Relaxed structures: Ia-3 Dy2O3(110) on Fd-3m Si(110)

1 cell of Dy2O3(110) on 4 of Si(110), with [1-11] along [1-1-1]; the film is strained by +2.8% and +2.8% in the plane and −2.1% along its normal. The learned potential PET-MAD placed the film on the substrate, for up to three pairs of terminations. DFT then relaxed up to 6 Å on each side of the interface, with the rest of the substrate held and the rest of the film rigid, and the same atoms of each slab alone.

The strained slab of Ia-3 Dy2O3(110) alone (40 Dy and 60 O atoms), relaxed in r2SCAN+rVV10:
100
Lattice="7.6806 5.431 0 -7.6806 5.431 0 0 0 30.24" pbc="T T F"
O 1.8 4.499 6.711
O 5.47 5.205 6.803
Dy -3.564 6.031 6.82
O -1.755 7.312 6.871
Dy -0.094 0.266 7.007
O -5.617 5.094 6.99
Dy -0.059 5.761 7.003
O -2.106 4.553 7.079
Dy 3.394 5.998 7.158
O 1.49 7.248 7.154
O -0.009 1.959 8.287
Dy -2.254 8.853 8.327
O -4.088 7.338 8.445
Dy 1.812 3.374 8.612
O 3.921 7.746 8.581
Dy 1.909 8.826 8.556
O -0.21 9.901 8.735
Dy -1.769 3.349 8.887
O 0.082 4.833 8.963
O 3.575 4.799 8.962
Dy 0.205 0.685 10.309
O 1.595 7.311 10.338
O -1.929 7.763 10.303
O -5.519 4.832 10.451
O -2.346 4.82 10.544
Dy -3.921 6.461 10.516
Dy 3.734 6.506 10.506
O -1.75 1.852 10.671
O 1.74 2.283 10.656
Dy -0.35 6.155 10.719
O 3.861 4.828 12.004
Dy 1.57 8.824 12.092
O -0.26 10.33 12.086
O 0.074 4.484 12.222
Dy -2.003 3.416 12.317
Dy -2.005 8.849 12.317
O 3.595 7.783 12.414
Dy 2.101 3.443 12.542
O -3.75 7.368 12.547
O -0.194 7.439 12.629
Dy 4.016 6.13 13.924
O -5.772 4.532 13.983
O -2.253 4.965 13.977
Dy -0.085 0.37 14.146
O -1.677 2.008 14.09
Dy -0.087 5.767 14.147
O 1.509 2.009 14.204
O 5.604 4.529 14.312
O 2.086 4.964 14.316
Dy -4.187 6.13 14.369
O 0.023 7.438 15.664
O 3.58 7.368 15.747
Dy -2.267 3.439 15.751
O -3.767 7.785 15.881
Dy 1.835 3.42 15.977
Dy 1.838 8.849 15.977
O -0.245 4.484 16.074
Dy -1.738 8.827 16.202
O 0.094 10.329 16.208
O -4.031 4.829 16.288
O 1.584 1.874 17.638
O -1.933 2.304 17.642
Dy 0.179 6.139 17.585
O 2.162 4.827 17.752
Dy -3.922 6.501 17.806
Dy 3.757 6.465 17.808
O 5.351 4.825 17.864
Dy -0.346 0.705 18.029
O -1.755 7.302 17.976
O 1.763 7.735 17.971
O -3.845 4.832 19.318
Dy 1.56 3.398 19.414
O -0.26 4.901 19.399
Dy -2.001 3.417 19.615
Dy -2 8.856 19.631
O 0.08 9.913 19.566
O -4.088 7.802 19.708
Dy 2.123 8.884 19.83
O 3.931 7.377 19.888
O -0.199 1.988 19.96
O 1.911 4.59 21.286
O 5.421 4.966 21.344
Dy -3.667 6.193 21.272
O -1.704 7.436 21.37
Dy -0.097 5.833 21.495
Dy -0.097 0.316 21.589
O -2.066 4.539 21.589
O 1.546 7.467 21.587
O -5.595 4.951 21.67
Dy 3.546 6.213 21.867
O -0.031 2.059 22.945
O -4.133 7.472 22.964
Dy -2.36 8.93 23.013
Dy 1.869 3.506 23.168
O 3.929 8.018 23.246
Dy 1.839 8.881 23.154
Dy -1.62 3.397 23.333
O -0.224 9.553 23.298
O 3.62 4.776 23.542
O 0.01 4.852 23.475

The interface (40 Dy, 8 H, 60 O and 96 Si atoms), relaxed in r2SCAN+rVV10:
204
Lattice="7.6806 5.431 0 -7.6806 5.431 0 0 0 56" pbc="T T F"
H 0.008 2.223 7.527
H -5.749 4.58 7.527
H -1.909 4.58 7.527
H 1.932 4.58 7.527
H 5.772 4.58 7.527
H -3.832 7.654 7.527
H 0.008 7.654 7.527
H 3.848 7.654 7.527
Si 0.008 1.355 8.744
Si -5.753 5.451 8.743
Si -1.913 5.451 8.743
Si 1.927 5.451 8.743
Si 5.768 5.451 8.743
Si -3.832 6.786 8.744
Si 0.008 6.786 8.744
Si 3.849 6.786 8.744
Si -3.834 2.723 10.643
Si 0.006 2.723 10.643
Si 3.846 2.723 10.643
Si -5.754 4.077 10.642
Si -1.914 4.077 10.642
Si 1.927 4.077 10.642
Si 5.767 4.077 10.642
Si 0.006 8.154 10.643
Si 0.004 1.359 12.556
Si -5.758 5.435 12.557
Si -1.918 5.435 12.557
Si 1.922 5.435 12.557
Si 5.763 5.435 12.557
Si -3.836 6.79 12.556
Si 0.004 6.79 12.556
Si 3.844 6.79 12.556
Si -3.84 2.716 14.47
Si 0 2.716 14.47
Si 3.84 2.715 14.47
Si -5.76 4.073 14.47
Si -1.92 4.073 14.47
Si 1.92 4.073 14.47
Si 5.76 4.073 14.47
Si 0 8.146 14.47
Si 0 1.358 16.39
Si -5.76 5.431 16.39
Si -1.92 5.431 16.39
Si 1.92 5.431 16.39
Si 5.76 5.431 16.39
Si -3.84 6.789 16.39
Si 0 6.789 16.39
Si 3.84 6.789 16.39
Si -3.84 2.715 18.311
Si 0 2.716 18.311
Si 3.84 2.716 18.311
Si -5.76 4.073 18.311
Si -1.92 4.073 18.311
Si 1.92 4.073 18.311
Si 5.76 4.073 18.311
Si 0 8.146 18.311
Si 0 1.358 20.231
Si -5.76 5.431 20.231
Si -1.92 5.431 20.231
Si 1.92 5.431 20.231
Si 5.76 5.431 20.231
Si -3.84 6.789 20.231
Si 0 6.789 20.231
Si 3.84 6.789 20.231
Si -3.84 2.715 22.151
Si 0 2.716 22.151
Si 3.84 2.715 22.151
Si -5.76 4.073 22.151
Si -1.92 4.073 22.151
Si 1.92 4.073 22.151
Si 5.76 4.073 22.151
Si 0 8.146 22.151
Si 0 1.358 24.071
Si -5.76 5.431 24.071
Si -1.92 5.431 24.071
Si 1.92 5.431 24.071
Si 5.76 5.431 24.071
Si -3.84 6.789 24.071
Si 0 6.789 24.071
Si 3.84 6.789 24.071
Si -0.027 2.72 25.999
Si 3.847 2.723 26.015
Si -1.943 4.077 25.986
Si 1.911 4.051 25.981
Si 0.017 8.126 26.02
Si 3.832 8.117 26.04
Si -1.907 9.487 25.961
Si 1.925 9.489 25.963
Si -5.772 5.464 27.824
Si -0.02 1.356 27.904
Si -1.915 5.42 27.914
Si 5.741 5.398 27.88
Si -3.842 6.784 27.928
Si 1.929 5.38 27.953
Si 0.011 6.763 27.967
Si 3.837 6.777 28.028
Si 1.837 3.712 29.608
Si -1.914 9.405 29.713
Si -3.865 2.924 29.835
Si -5.745 4.258 29.783
Si 0.094 8.271 29.8
Si -1.909 4.162 29.872
Si -0.149 2.587 29.95
Si -3.805 8.09 29.988
O 0.164 7.54 31.323
O 3.747 7.633 31.377
O -3.76 7.25 31.45
Dy 5.576 6.17 31.681
Dy 1.993 6.127 31.862
Dy -6.009 6.288 31.893
Dy -1.575 6.167 32.039
O 0.246 5.04 32.385
O 3.831 5.024 32.35
O 7.455 5.347 32.354
Dy 0.261 8.969 33.387
O -1.915 1.987 33.477
O 1.727 2.41 33.48
O -5.427 4.883 33.542
Dy -3.82 3.225 33.571
Dy 3.862 3.199 33.569
O -2.26 4.847 33.708
O 1.917 7.365 33.69
O -1.678 7.755 33.679
Dy -0.262 3.534 33.841
O 3.958 4.801 35.16
Dy -6.005 6.272 35.24
O -0.151 10.139 35.235
O 0.166 5.189 35.394
Dy 5.768 6.224 35.426
Dy -1.907 6.245 35.453
O -3.969 7.314 35.522
O 4.006 7.731 35.641
Dy 2.204 6.209 35.654
O -0.094 2.196 35.753
Dy 4.122 3.525 37.048
O -2.153 4.69 37.102
O -5.67 5.121 37.106
O -1.575 7.644 37.215
Dy 0.022 3.887 37.269
O 1.613 7.641 37.328
Dy 0.019 9.281 37.272
O 2.188 4.687 37.44
O 5.706 5.12 37.435
Dy -4.083 3.521 37.492
O 0.124 2.213 38.788
Dy -2.167 6.21 38.876
O -3.998 7.715 38.87
O 4.018 7.3 39.006
Dy -5.742 6.235 39.101
Dy 1.94 6.233 39.101
O -0.142 5.168 39.198
Dy 6.045 6.259 39.326
O 0.194 10.184 39.331
O -3.931 4.825 39.413
Dy 0.279 3.515 40.708
O -1.829 7.348 40.767
O 1.69 7.781 40.761
Dy -3.824 3.152 40.931
Dy 3.858 3.187 40.93
O 2.266 4.825 40.874
O 5.452 4.825 40.988
O 1.867 1.914 41.096
O -1.652 2.35 41.099
Dy -0.244 8.946 41.153
O -3.714 4.823 42.448
O -0.157 4.753 42.531
Dy 1.676 6.255 42.535
O 0.176 10.602 42.665
Dy -1.899 6.234 42.761
Dy 5.779 6.237 42.761
O 3.698 7.3 42.858
Dy -5.475 6.212 42.986
O -3.643 7.715 42.992
O -0.088 7.646 43.072
Dy -3.558 3.541 44.368
O 5.52 4.671 44.411
O 2.035 5.101 44.424
O -1.558 2.211 44.532
O 1.613 2.218 44.643
Dy 0.017 3.848 44.57
Dy 0.042 9.317 44.583
O -5.5 4.701 44.744
Dy 3.577 3.503 44.776
O -1.973 5.155 44.781
O 0.187 7.62 46.127
O 3.696 7.656 46.123
Dy 5.544 6.169 46.209
O -3.697 7.277 46.359
Dy -5.804 6.207 46.536
Dy 1.959 6.197 46.484
O -0.147 10.565 46.508
O 0.19 4.719 46.651
O 3.78 4.775 46.804
Dy -1.655 6.237 46.771
O -1.816 1.92 48.027
O -5.403 4.644 47.959
Dy 0.378 8.817 47.954
O 1.709 2.481 48.127
Dy 3.867 3.084 48.098
Dy -3.85 3.153 48.099
O -2.145 4.69 48.231
Dy -0.347 3.399 48.275
O -1.702 8.031 48.311
O 1.97 7.315 48.381

The strained slab of Ia-3 Dy2O3(110) alone (40 Dy and 60 O atoms), relaxed in r2SCAN+rVV10:
100
Lattice="7.6806 5.431 0 -7.6806 5.431 0 0 0 30.24" pbc="T T F"
O 0.14 7.646 6.707
O 3.738 7.727 6.778
Dy 5.376 6.274 6.925
O 7.504 5.45 7.039
O -3.694 6.993 6.976
Dy -5.758 6.315 7.111
Dy 1.885 6.381 7.095
O 0.215 4.914 7.302
O 3.799 4.945 7.341
Dy -1.562 6.371 7.255
Dy 0.212 9.083 8.39
O 1.672 2.383 8.577
O -1.874 1.982 8.661
Dy 3.851 3.176 8.67
O -5.472 4.909 8.672
Dy -3.827 3.271 8.76
O -2.218 4.874 8.879
O -1.663 7.833 8.904
Dy -0.269 3.629 8.984
O 1.844 7.467 8.962
O 3.951 4.862 10.291
Dy -6.054 6.318 10.417
O -0.177 10.244 10.363
O 0.165 5.237 10.531
Dy -1.926 6.296 10.62
Dy 5.755 6.279 10.634
O -4.002 7.356 10.679
Dy 2.199 6.268 10.834
O 4.011 7.768 10.838
O -0.082 2.267 10.92
Dy 4.104 3.576 12.21
O -2.171 4.742 12.263
O -5.688 5.173 12.268
Dy 0.003 3.938 12.431
O -1.594 7.695 12.377
Dy 0.001 9.333 12.434
O 1.595 7.693 12.49
O 2.17 4.739 12.602
O 5.688 5.172 12.597
Dy -4.102 3.573 12.654
O 0.106 2.265 13.95
Dy -2.185 6.261 14.038
O -4.016 7.767 14.032
O 3.999 7.352 14.168
Dy -5.761 6.286 14.262
Dy 1.922 6.285 14.263
O -0.16 5.22 14.359
Dy 6.027 6.311 14.488
O 0.175 10.236 14.493
O -3.95 4.877 14.575
Dy 0.261 3.567 15.87
O -1.847 7.4 15.929
O 1.672 7.833 15.923
O 2.248 4.876 16.036
Dy -3.842 3.204 16.093
Dy 3.84 3.238 16.092
O 5.434 4.877 16.15
O 1.849 1.966 16.258
O -1.67 2.401 16.261
Dy -0.262 8.998 16.315
O -3.732 4.875 17.61
O -0.175 4.805 17.692
Dy 1.658 6.307 17.697
O 0.158 10.653 17.827
Dy -1.918 6.286 17.923
Dy 5.76 6.288 17.923
O 3.68 7.352 18.02
Dy -5.494 6.264 18.147
O -0.106 7.697 18.234
O -3.662 7.766 18.154
Dy -3.577 3.593 19.53
O 5.501 4.723 19.573
O 2.017 5.152 19.586
O -1.576 2.263 19.694
Dy -0.001 3.9 19.732
Dy 0.023 9.368 19.745
O 1.595 2.27 19.805
Dy 3.558 3.554 19.938
O -5.518 4.753 19.906
O -1.992 5.206 19.943
O 0.169 7.672 21.288
O 3.677 7.708 21.285
Dy 5.525 6.221 21.371
O -3.715 7.328 21.52
Dy 1.94 6.248 21.646
Dy -5.822 6.259 21.698
O -0.166 10.616 21.67
O 0.172 4.771 21.813
Dy -1.673 6.289 21.933
O 3.761 4.827 21.966
O -5.421 4.696 23.121
Dy 0.36 8.869 23.116
O -1.834 1.971 23.189
O 1.691 2.532 23.288
Dy 3.848 3.135 23.26
Dy -3.869 3.205 23.261
Dy -0.365 3.45 23.437
O -2.163 4.742 23.393
O 1.952 7.366 23.543
O -1.72 8.083 23.473
